Relaxed structures from a DFT study of an O vacancy near the interface of Si4O5N2 on Si(001)

They can include metastable forms and reference structures, such as a clean host or a free molecule. Learned potentials proposed many of the starting structures, and made any amorphous part.

A periodic cell (H6N22O53Si154), relaxed in HSE06:
235
Lattice="11.5491 0 0 0 11.5491 0 -0.5436 -0.5228 28.8671" pbc="T T T"
O 10.935 7.263 0.164
O 0.39 11.36 0.324
O 3.297 11.358 0.337
Si 10.299 11.416 0.524
Si 9.3 3.811 0.573
Si 4.935 11.304 0.637
Si 2.19 3.582 0.653
Si 5.186 3.463 0.806
Si 4.7 7.386 0.802
Si 9.497 7.432 1.008
Si 2.352 7.553 1.054
Si 1.843 11.362 1.132
Si 9.569 1.785 1.837
O 5.71 8.159 1.828
Si 5.472 5.447 1.954
Si 1.777 5.521 2.044
Si 9.563 9.572 1.969
Si 5.479 1.586 2.088
Si 1.849 1.843 2.234
Si 9.364 5.503 2.229
Si 5.554 9.73 2.309
Si 1.836 9.417 2.369
Si 7.575 1.754 3.259
Si 11.367 1.87 3.42
Si 7.37 5.638 3.41
Si 11.387 5.555 3.438
Si 7.635 9.691 3.41
Si 3.662 5.561 3.481
Si 11.356 9.455 3.512
Si 3.712 1.744 3.623
Si 3.699 9.562 3.736
Si 7.493 3.682 4.727
Si 7.502 7.638 4.705
Si 7.595 -0.026 4.825
Si 11.356 7.502 4.813
Si 11.379 11.454 4.778
Si 3.715 3.702 4.909
Si 11.381 3.709 4.871
Si 3.704 7.508 4.865
Si 3.663 -0.092 5.036
Si 9.408 7.548 6.137
Si 1.687 -0.102 6.242
Si 5.669 -0.109 6.221
Si 9.493 -0.081 6.19
Si 1.759 3.7 6.231
Si 5.651 3.686 6.218
Si 9.411 3.719 6.16
Si 1.741 7.537 6.18
Si 5.644 7.568 6.182
Si 9.423 5.645 7.54
Si 1.719 9.485 7.523
Si 5.622 9.494 7.548
Si 9.448 9.498 7.503
Si 1.735 1.793 7.604
Si 5.632 1.78 7.593
Si 9.461 1.813 7.571
Si 1.751 5.639 7.578
Si 5.654 5.641 7.552
Si 3.685 1.765 8.919
Si 7.543 1.769 8.942
Si 3.704 5.646 8.915
Si 7.538 5.643 8.949
Si 11.359 5.645 8.923
Si 3.653 9.508 8.866
Si 7.544 9.502 8.906
Si 11.365 9.501 8.892
Si 11.375 1.797 8.952
Si 3.663 -0.157 10.28
Si -0.168 -0.147 10.303
Si 7.529 -0.149 10.318
Si -0.167 3.71 10.291
Si 3.69 3.69 10.257
Si 7.528 3.693 10.272
Si -0.168 7.604 10.265
Si 3.665 7.61 10.251
Si 7.537 7.596 10.277
Si 1.777 3.673 11.633
Si 5.603 3.694 11.624
Si 9.444 3.656 11.612
Si 1.751 7.575 11.649
Si 9.469 7.622 11.624
Si 5.587 7.674 11.605
Si 1.767 -0.158 11.683
Si 5.569 -0.15 11.659
Si 9.463 -0.143 11.677
Si 9.489 5.627 12.834
Si 5.541 5.705 12.838
Si 5.566 1.769 13.012
Si 1.76 5.602 12.957
Si 1.749 1.769 13.055
Si 9.448 1.772 13.051
Si 1.805 9.475 13.077
Si 5.618 9.534 13.109
Si 9.453 9.507 13.072
Si 7.52 5.785 14.028
Si -0.209 5.451 14.245
Si 3.7 5.682 14.3
Si -0.181 1.722 14.437
Si 7.484 1.732 14.376
Si 3.676 1.822 14.432
Si -0.15 9.431 14.399
Si 3.714 9.467 14.523
Si 7.558 9.636 14.512
Si 7.333 3.87 15.274
Si -0.123 7.372 15.529
Si 7.533 7.552 15.578
Si 3.614 3.819 15.738
Si -0.186 -0.222 15.807
Si 3.73 -0.091 15.813
Si -0.262 3.628 15.83
Si 3.741 7.476 15.863
Si 7.616 -0.003 16.056
Si 9.065 3.867 16.744
Si 5.627 4.453 16.787
Si 9.483 7.083 16.771
Si 5.787 6.803 16.94
Si 1.693 6.882 16.921
Si 1.744 0.193 17.022
H 1.728 1.693 17.02
Si 1.708 4.377 17.061
Si 5.569 -0.029 17.314
N 9.286 5.432 17.414
Si 9.676 -0.033 17.477
O 8.293 2.761 17.764
O 1.391 7.843 18.226
O 5.353 10.127 18.212
O 6.038 3.953 18.331
N 5.637 1.354 18.428
N 9.753 7.639 18.408
O 9.463 10.235 18.449
O 10.235 1.111 18.545
O 1.983 3.715 18.547
O 6.291 6.985 18.496
Si 6.895 2.6 18.597
Si 9.689 6.016 18.948
Si 1.841 -0.046 19.359
Si 9.379 8.944 19.416
O 11.12 5.458 19.461
N 3.554 -0.093 19.615
O 3.417 8.678 19.57
Si 4.424 9.952 19.556
Si 1.812 8.378 19.684
Si 4.532 1.331 19.794
N 1.042 1.494 19.946
Si 7.134 7.073 19.881
Si 10.868 1.317 20.044
Si 1.917 3.046 20.028
N 7.796 8.674 20.02
O 7.401 2.309 20.096
N 8.476 5.934 20.127
N 1.189 9.994 20.052
N 3.473 2.526 20.581
O 1.353 7.109 20.674
O 10.373 9.032 20.747
O 7.554 -0.303 20.836
Si 0.436 5.714 20.814
O 5.408 9.716 20.814
O 10.623 -0.009 20.922
O 10.144 2.485 20.91
H 6.132 6.848 20.926
O 1.312 4.304 20.964
Si 7.009 9.743 21.082
Si 7.04 1.189 21.233
Si -0.096 10.186 21.183
N 5.361 1.167 21.339
Si 9.005 5.653 21.731
N 10.738 5.893 22.023
H 2.895 0.515 22.088
Si 3.875 1.604 22.079
O 8.639 4.158 22.22
Si 9.247 2.668 22.271
O 7.976 1.67 22.455
O 8.074 6.686 22.564
O 7.298 9.257 22.612
O 0.535 10.337 22.681
Si 7.214 7.808 23.332
O 5.629 7.425 23.399
O 10.152 2.424 23.577
O 3.963 2.01 23.659
H 1.192 4.684 23.712
Si 10.948 6.172 23.712
O 10.809 7.749 24.091
Si 0.999 10.867 24.171
H 7.051 4.406 24.342
N 0.836 5.439 24.281
O 2.498 -0.075 24.366
O 9.635 5.547 24.447
O 3.234 8.084 24.378
O 0.031 0.524 24.624
Si 4.707 7.494 24.726
Si 3.583 1.005 24.923
Si 10.463 1.635 24.949
N 7.825 7.742 24.933
N 7.114 4.951 25.189
N 0.892 9.476 25.161
Si 8.385 6.087 25.323
O 4.885 0.198 25.44
O 4.615 6.01 25.409
Si 10.916 8.743 25.374
O 9.787 9.889 25.481
O 9.185 0.886 25.603
Si 2.197 8.471 25.584
Si 1.326 5.51 25.931
N 5.37 8.566 25.889
O 10.973 2.74 25.999
O 3.047 1.917 26.148
Si 7.048 8.799 26.068
N 7.257 10.517 26.064
Si 5.746 5.125 26.193
O 1.777 7.032 26.192
O 2.464 4.43 26.317
Si 8.885 10.992 26.272
Si 5.884 -0.155 26.685
O 10.892 7.888 26.737
N 5.096 3.648 26.773
O 2.956 9.255 26.761
N 8.873 6.141 26.946
Si 3.396 3.283 26.982
N -0.003 5.219 26.992
Si 4.455 8.97 27.277
O 6.383 1.236 27.352
Si -0.403 3.587 27.355
Si 10.467 6.482 27.43
O 6.3 5.939 27.509
O 7.44 8.33 27.576
Si 6.061 2.727 27.926
N 5.087 10.449 27.925
O 9.212 11.014 27.863
Si 7.639 6.753 27.972
O 0.721 2.812 28.204
O 4.394 7.715 28.29
O 7.457 3.345 28.448
O 9.904 3.599 28.354
H 1.348 7.237 28.537
N 3.178 3.099 28.71

A periodic cell (H12N44O107Si308), relaxed in HSE06:
471
Lattice="11.5491 11.5491 0 -11.5491 11.5491 0 -0.5436 -0.5228 28.8671" pbc="T T T"
O -0.617 7.263 0.164
O -0.634 18.828 0.163
O -8.248 11.337 0.343
O 3.295 11.335 0.346
O -11.159 11.356 0.328
O 0.387 11.354 0.331
Si -1.253 11.415 0.527
Si 10.298 11.415 0.523
Si -2.252 3.816 0.577
Si 4.93 11.239 0.647
Si -6.604 11.307 0.627
Si -2.245 15.371 0.575
O 5.158 17.596 0.629
Si 2.183 3.582 0.655
Si -6.974 7.553 0.682
Si 2.198 15.11 0.666
Si 4.701 7.363 0.802
Si 5.184 14.85 0.841
Si -6.37 14.991 0.802
Si -2.06 7.438 0.997
Si -2.069 18.985 1.013
Si 2.276 19.135 1.048
Si 2.353 7.545 1.054
Si 1.84 11.348 1.14
Si -9.705 11.36 1.137
O -5.981 8.12 1.838
Si -1.983 13.335 1.835
Si 9.566 13.331 1.837
O 5.703 8.107 1.861
Si 1.776 5.517 2.048
Si -1.988 9.568 1.972
Si 9.556 9.574 1.975
Si -6.077 16.973 1.952
Si 1.794 17.071 2.045
Si 5.484 13.013 2.136
Si -6.071 13.124 2.095
Si 5.466 16.795 2.063
Si -2.18 5.509 2.225
Si -9.702 13.39 2.235
Si 1.843 13.376 2.247
Si -2.175 17.055 2.234
Si -6.01 9.703 2.303
Si 5.548 9.686 2.311
Si 1.831 9.403 2.374
Si 1.82 20.98 2.395
Si -3.975 13.292 3.26
Si 7.581 13.276 3.273
Si -0.185 1.864 3.421
Si -4.158 5.611 3.431
Si -0.163 5.554 3.44
Si -3.926 9.659 3.398
Si 7.628 9.677 3.413
Si -0.189 13.41 3.426
Si -0.151 17.104 3.439
Si -4.176 17.172 3.407
Si 3.664 5.552 3.481
Si -0.197 9.446 3.515
Si 3.644 17.111 3.525
Si -0.207 21.006 3.527
Si -7.841 13.29 3.627
Si 3.703 13.271 3.64
Si -7.855 9.571 3.749
Si 3.693 9.553 3.742
Si -4.049 7.618 4.713
Si 7.501 7.622 4.706
Si -4.057 15.219 4.729
Si 7.498 15.203 4.744
Si -0.195 7.496 4.819
Si -0.176 11.443 4.783
Si -3.966 11.5 4.814
Si 7.594 11.502 4.838
Si 11.371 11.453 4.789
Si -0.193 19.047 4.819
Si -0.171 3.703 4.871
Si 3.702 7.498 4.868
Si -7.838 15.246 4.912
Si 3.702 15.232 4.926
Si -0.169 15.253 4.872
Si 3.699 19.068 4.884
Si -7.896 11.461 5.048
Si 3.651 11.439 5.052
Si -2.142 7.538 6.142
Si -2.142 19.085 6.139
Si -2.135 3.702 6.171
Si 1.755 3.693 6.233
Si 1.739 7.528 6.183
Si -5.907 7.56 6.191
Si 5.642 7.558 6.183
Si -5.885 11.432 6.222
Si 5.662 11.429 6.227
Si -2.069 11.451 6.185
Si 9.489 11.455 6.203
Si -5.9 15.228 6.218
Si 1.749 15.233 6.244
Si 5.646 15.224 6.223
Si -2.139 15.259 6.161
Si 1.736 19.086 6.191
Si -9.87 11.444 6.251
Si 1.675 11.434 6.253
Si -2.128 5.634 7.544
Si -2.104 9.488 7.507
Si 1.715 9.473 7.53
Si 9.448 9.484 7.51
Si -2.128 17.184 7.543
Si 1.714 21.032 7.533
Si 1.73 1.789 7.61
Si -5.899 5.63 7.556
Si 1.748 5.631 7.581
Si -5.929 9.488 7.553
Si 5.62 9.483 7.552
Si -5.919 13.322 7.593
Si -2.094 13.348 7.566
Si 1.727 13.328 7.614
Si 5.627 13.318 7.599
Si 9.459 13.349 7.582
Si -5.898 17.181 7.554
Si 1.748 17.181 7.581
Si -4.013 5.635 8.95
Si -0.192 5.637 8.925
Si 3.702 5.638 8.916
Si -7.897 9.502 8.869
Si -4.007 9.496 8.909
Si -0.188 9.49 8.896
Si 3.652 9.499 8.868
Si 7.542 9.493 8.908
Si -7.866 13.308 8.919
Si -4.009 13.312 8.941
Si 3.681 13.305 8.923
Si 7.538 13.311 8.947
Si -4.013 17.184 8.949
Si -0.192 17.186 8.925
Si 3.701 17.186 8.917
Si -0.187 21.042 8.9
Si -0.177 1.788 8.959
Si -0.184 13.333 8.954
Si -0.171 -0.155 10.309
Si -4.024 3.686 10.275
Si -0.169 3.704 10.294
Si -7.887 7.603 10.252
Si -4.015 7.588 10.278
Si -0.172 7.595 10.268
Si 3.662 7.601 10.252
Si 7.535 7.587 10.279
Si -7.887 11.387 10.282
Si -4.022 11.394 10.319
Si -0.173 11.392 10.306
Si 3.661 11.383 10.283
Si 7.526 11.391 10.32
Si -7.861 15.231 10.258
Si -4.023 15.235 10.272
Si -0.171 15.25 10.29
Si 3.687 15.23 10.259
Si -0.17 19.144 10.268
Si -2.108 3.65 11.612
Si 1.776 3.666 11.633
Si -2.084 7.614 11.623
Si 1.748 7.567 11.649
Si -5.964 7.667 11.604
Si 5.585 7.667 11.605
Si -5.946 15.237 11.623
Si -2.107 15.198 11.611
Si 1.773 15.213 11.632
Si 5.601 15.237 11.624
Si 1.749 19.115 11.649
Si -2.083 19.163 11.623
Si -9.784 11.384 11.683
Si -5.981 11.394 11.659
Si -2.089 11.399 11.678
Si 1.764 11.383 11.682
Si 5.567 11.392 11.66
Si 9.46 11.399 11.679
Si -2.063 5.621 12.833
Si -6.009 5.7 12.836
Si 5.542 5.699 12.837
Si -2.062 17.169 12.833
Si 1.76 5.596 12.957
Si -5.982 13.314 13.012
Si -2.101 13.316 13.05
Si 5.566 13.312 13.012
Si 1.759 17.143 12.956
Si -2.103 1.767 13.05
Si 1.749 1.762 13.054
Si -9.746 9.467 13.075
Si -5.932 9.529 13.107
Si -2.099 9.5 13.072
Si 1.803 9.467 13.076
Si 5.617 9.527 13.109
Si 9.451 9.499 13.072
Si 1.748 13.309 13.054
Si -4.03 5.78 14.025
Si -4.029 17.328 14.026
Si -0.209 5.446 14.241
Si -0.209 16.993 14.242
Si 3.7 5.678 14.298
Si 3.698 17.226 14.297
Si -0.182 1.715 14.434
Si -0.151 9.425 14.395
Si -4.065 13.279 14.374
Si -0.181 13.263 14.435
Si 7.483 13.279 14.374
Si -7.874 13.367 14.429
Si 3.675 13.365 14.43
Si -0.15 20.972 14.395
Si -7.836 9.463 14.52
Si 3.713 9.462 14.521
Si -3.992 9.631 14.51
Si 7.557 9.629 14.511
Si -4.22 3.868 15.272
Si -4.218 15.416 15.274
Si -0.122 7.367 15.525
Si -0.122 18.914 15.525
Si -4.016 7.547 15.574
Si 7.534 7.545 15.576
Si 3.607 3.815 15.735
Si 3.607 15.363 15.735
Si -0.267 3.622 15.824
Si -11.736 11.319 15.802
Si -0.186 11.32 15.805
Si -7.818 11.455 15.808
Si 3.73 11.453 15.811
Si -0.265 15.17 15.826
Si -7.808 7.471 15.86
Si 3.743 7.472 15.862
Si -3.932 11.543 16.053
Si 7.615 11.542 16.052
Si -2.487 3.865 16.739
Si -2.485 15.412 16.741
Si -2.065 7.082 16.766
Si -5.928 15.997 16.782
Si 5.621 15.998 16.782
Si -2.064 18.626 16.767
Si -5.763 6.799 16.934
Si 5.788 6.797 16.939
Si 1.694 6.88 16.916
Si 1.694 18.425 16.916
Si -9.805 11.743 17.013
Si 1.744 11.74 17.018
H -9.825 13.242 17.006
H 1.725 13.239 17.012
Si 1.7 4.376 17.054
Si 1.703 15.922 17.057
Si -5.979 11.517 17.308
Si 5.57 11.515 17.31
N -2.263 5.431 17.409
N -2.26 16.976 17.413
Si -1.873 11.513 17.473
Si 9.674 11.512 17.468
O -3.258 2.759 17.758
O -3.256 14.305 17.76
O 1.392 7.84 18.222
O -6.196 10.123 18.205
O 5.355 10.122 18.21
O 1.39 19.384 18.222
O -5.512 15.499 18.326
O 6.035 15.499 18.326
N -1.795 7.638 18.404
O -2.085 10.233 18.447
O 9.462 10.232 18.442
N -5.911 12.9 18.423
N 5.637 12.899 18.423
N -1.794 19.185 18.404
O -1.314 1.111 18.531
O 1.978 3.715 18.54
O -5.256 6.983 18.489
O 6.298 6.976 18.494
O -1.31 12.658 18.54
O 1.983 15.26 18.543
Si -4.654 14.148 18.593
Si 6.894 14.147 18.592
Si -1.86 6.015 18.944
Si -1.855 17.563 18.947
Si -9.709 11.503 19.35
Si -2.169 8.942 19.414
Si 1.842 11.501 19.356
Si -2.169 20.49 19.41
O -0.43 5.457 19.458
Si -7.126 9.951 19.549
O -0.425 17.006 19.463
O -8.133 8.676 19.562
O 3.418 8.674 19.567
Si 4.425 9.949 19.554
N -7.995 11.455 19.607
N 3.556 11.452 19.612
Si 1.812 8.375 19.681
Si 1.811 19.925 19.678
Si -7.018 12.879 19.788
Si 4.534 12.876 19.79
N 1.04 1.492 19.938
Si -4.416 7.073 19.875
N 1.044 13.041 19.944
Si -4.41 18.617 19.879
Si -0.684 1.317 20.032
Si 1.913 3.046 20.019
N -3.753 8.674 20.014
N 7.798 8.671 20.015
N -10.361 9.993 20.04
N 1.191 9.991 20.049
Si -0.679 12.864 20.04
Si 1.921 14.593 20.024
N -3.074 5.934 20.121
O -4.15 13.861 20.094
O 7.401 13.856 20.091
N -3.065 17.483 20.129
N -8.078 14.076 20.569
N 3.477 14.073 20.576
O 1.353 7.107 20.671
O -1.174 9.03 20.745
O 1.355 18.658 20.673
O -1.174 20.578 20.74
Si 0.435 5.714 20.811
O -6.142 9.716 20.806
O 5.411 9.711 20.811
O -3.999 11.249 20.83
O 7.555 11.244 20.829
Si 0.442 17.261 20.815
O -1.405 2.483 20.903
H -5.419 6.848 20.919
H 6.138 6.843 20.926
O -0.925 11.538 20.919
O 10.615 11.537 20.904
O -1.404 14.031 20.907
O 1.309 4.302 20.959
O 1.321 15.853 20.962
Si -4.542 9.745 21.074
Si 7.012 9.741 21.077
Si -0.093 10.185 21.181
Si -4.511 12.74 21.23
Si 7.042 12.735 21.227
Si -0.096 21.738 21.169
N -6.19 12.721 21.335
N 5.364 12.712 21.334
Si -2.546 5.655 21.726
Si -2.535 17.2 21.734
N -0.813 5.896 22.02
N -0.799 17.431 22.032
H -8.652 12.065 22.079
H 2.898 12.065 22.087
Si -7.68 13.16 22.068
Si 3.88 13.152 22.076
O -2.911 4.158 22.212
O -2.906 15.706 22.22
Si -2.302 2.669 22.264
Si -2.299 14.216 22.27
O 7.979 13.217 22.449
O -3.571 13.218 22.452
O -3.478 6.689 22.555
O -4.256 9.259 22.604
O 7.306 9.256 22.607
O -3.465 18.233 22.568
O 0.542 10.341 22.678
O -11.009 10.356 22.662
Si -4.343 7.809 23.321
Si 7.223 7.81 23.33
O -5.928 7.422 23.38
O 5.636 7.429 23.394
O -1.4 2.43 23.574
O -7.609 13.582 23.643
O -1.393 13.976 23.577
H 1.168 4.663 23.717
Si -0.605 6.173 23.71
O 3.974 13.562 23.653
H 1.28 16.319 23.722
Si -0.594 17.716 23.722
O -0.735 7.749 24.1
O -0.766 19.297 24.078
Si -10.554 10.877 24.156
Si 1.009 10.873 24.167
N 0.83 5.433 24.278
H -4.499 15.955 24.339
N 0.851 17.013 24.316
H -4.475 4.374 24.353
O -1.924 5.551 24.437
O -8.329 8.071 24.357
O 3.239 8.094 24.371
O -9.053 11.483 24.362
O 2.506 11.484 24.367
O -1.907 17.087 24.459
O 0.027 0.53 24.616
O 0.042 12.08 24.618
Si -6.846 7.503 24.71
Si 4.71 7.499 24.718
Si -1.088 1.642 24.945
N -3.736 7.748 24.922
Si -7.971 12.572 24.909
Si 3.585 12.57 24.925
Si -1.067 13.197 24.95
N -3.719 19.292 24.932
N 0.871 21.022 25.125
N -4.437 4.948 25.181
N 0.9 9.482 25.158
N -4.438 16.502 25.185
Si -3.173 6.093 25.316
Si -3.163 17.634 25.322
O -6.935 6.022 25.398
O 4.609 6.013 25.394
Si -0.624 8.749 25.378
O -6.641 11.795 25.406
Si -0.652 20.295 25.355
O -1.754 9.895 25.482
O 9.776 9.897 25.471
O 4.881 11.759 25.457
Si -9.362 8.489 25.555
Si 2.202 8.472 25.58
O -2.337 12.449 25.618
O 9.184 12.443 25.604
N -6.185 8.62 25.84
Si 1.321 5.51 25.926
N 5.375 8.561 25.888
O -0.572 2.744 25.994
Si -4.503 8.828 26.045
N -4.281 10.548 26.041
O -0.546 14.305 25.992
Si 1.343 17.089 25.969
Si 7.052 8.802 26.066
N 7.254 10.521 26.064
O -8.504 13.473 26.143
O 3.046 13.5 26.134
Si -5.805 5.136 26.188
O 1.778 7.031 26.178
Si -5.81 16.683 26.184
O 1.803 18.615 26.231
O 2.458 4.432 26.319
Si -2.65 11.003 26.272
Si 8.881 10.999 26.271
O 2.475 16.01 26.389
O -0.64 7.901 26.747
O -8.605 9.373 26.662
Si 5.886 11.399 26.694
Si -5.634 11.457 26.651
O -0.667 19.441 26.72
O 2.962 9.242 26.766
N -6.46 15.213 26.778
N 5.103 15.212 26.806
N -2.669 6.167 26.935
N -2.683 17.689 26.948
N -0.006 5.224 26.991
Si -8.158 14.836 26.983
Si 3.405 14.836 27.017
N -0.002 16.787 27.007
Si -7.113 9.103 27.189
Si 4.463 8.961 27.278
O -5.106 12.84 27.307
Si -0.411 3.592 27.353
O -5.237 6.016 27.44
Si -1.078 6.493 27.427
O 6.404 12.79 27.35
Si -0.398 15.148 27.355
Si -1.093 18.043 27.429
O -5.258 17.501 27.497
O 7.444 8.335 27.575
O -4.102 8.374 27.557
Si -3.907 6.794 27.948
N 5.09 10.442 27.93
N -6.468 10.544 27.886
O -2.336 11.013 27.866
O 9.216 11.015 27.861
Si -5.483 14.3 27.925
Si 6.06 14.272 27.944
Si -3.918 18.305 27.971
O 0.707 2.818 28.212
O -7.196 7.898 28.24
O 0.718 14.381 28.22
O -1.665 3.594 28.337
O 4.409 7.716 28.306
O -1.662 15.134 28.327
O -4.112 3.372 28.477
H 1.35 7.228 28.536
O -4.112 14.941 28.485
H 1.217 18.841 28.556
N -8.379 14.64 28.71
N 3.187 14.55 28.735
